Relaxed structures: P63/mmc LaSeF(10-10) on Fm-3m CaSe(100)

1 cell of LaSeF(10-10) on 2 of CaSe(100), with [1-210] along [011]; the film is strained by +2.2% and −0.4% in the plane and −0.2% along its normal. The learned potential PET-MAD placed the film on the substrate, for up to three pairs of terminations. DFT then relaxed up to 6 Å on each side of the interface, with the rest of the substrate held and the rest of the film rigid, and the same atoms of each slab alone.

The interface (14 Ca, 10 F, 10 La and 24 Se atoms), relaxed in r2SCAN+rVV10:
58
Lattice="4.1864 0 0 0 8.3727 0 0 0 53.76" pbc="T T F"
Se 2.094 2.092 7.442
Se 2.094 6.279 7.442
Ca 0.001 4.185 7.554
Ca 0.001 8.372 7.554
Se 4.185 -0.001 10.449
Ca 2.094 2.093 10.408
Se 4.185 4.186 10.449
Ca 2.094 6.279 10.408
Ca 0 0 13.387
Se 2.093 2.093 13.387
Ca 0 4.186 13.387
Se 2.093 6.279 13.387
Se 0 0 16.347
Ca 2.093 2.093 16.347
Se 0 4.186 16.347
Ca 2.093 6.279 16.347
Ca 0 0 19.307
Se 2.093 2.093 19.307
Ca 0 4.186 19.307
Se 2.093 6.279 19.307
Se 0.003 4.186 22.172
Ca 2.097 2.07 22.292
Ca 2.096 6.299 22.291
Se 0.003 8.371 22.326
Ca 0.007 4.165 24.99
Se 2.1 2.109 25.316
Se 2.1 6.263 25.307
Ca 0.006 8.371 25.333
F 0.01 4.332 27.147
La 2.105 4.439 28.3
Se 0.014 6.592 29.363
Se 0.014 2.307 29.463
La 2.112 0.257 30.641
F 2.107 4.465 30.657
F 0.018 0.227 31.866
La 0.015 4.436 31.862
Se 2.111 2.335 33.062
Se 2.111 6.532 33.063
La 0.018 0.245 34.281
F 0.018 4.431 34.281
F 2.111 0.245 35.492
La 2.111 4.431 35.492
Se 0.018 2.338 36.704
Se 0.018 6.524 36.704
La 2.111 0.245 37.916
F 2.111 4.431 37.916
F 0.018 0.245 39.127
La 0.018 4.431 39.127
Se 2.106 2.345 40.336
Se 2.108 6.514 40.338
La 0.02 0.245 41.55
F 0.018 4.429 41.541
F 2.113 0.244 42.752
La 2.111 4.429 42.784
Se 0.018 2.36 43.954
Se 0.02 6.503 43.954
La 2.111 0.245 45.107
F 0.019 0.246 46.316

The strained slab of P63/mmc LaSeF(10-10) alone (10 F, 10 La and 10 Se atoms), relaxed in r2SCAN+rVV10:
30
Lattice="4.1864 0 0 0 8.3727 0 0 0 33.6" pbc="T T F"
F 0.023 4.43 7.184
La 2.116 4.43 8.401
Se 0.024 2.309 9.524
Se 0.023 6.551 9.525
La 2.117 0.244 10.743
F 2.117 4.431 10.744
F 0.024 0.242 11.96
La 0.024 4.43 11.959
Se 2.118 2.33 13.158
Se 2.118 6.53 13.158
La 0.025 0.244 14.378
F 0.025 4.43 14.378
F 2.118 0.244 15.59
La 2.118 4.43 15.59
Se 0.025 2.337 16.802
Se 0.025 6.523 16.802
La 2.118 0.244 18.013
F 2.118 4.43 18.013
F 0.025 0.244 19.225
La 0.025 4.43 19.225
Se 2.113 2.344 20.433
Se 2.114 6.513 20.435
La 0.026 0.243 21.647
F 0.025 4.427 21.638
F 2.12 0.242 22.85
La 2.118 4.428 22.881
Se 0.024 2.358 24.051
Se 0.027 6.502 24.051
La 2.118 0.244 25.204
F 0.026 0.245 26.414
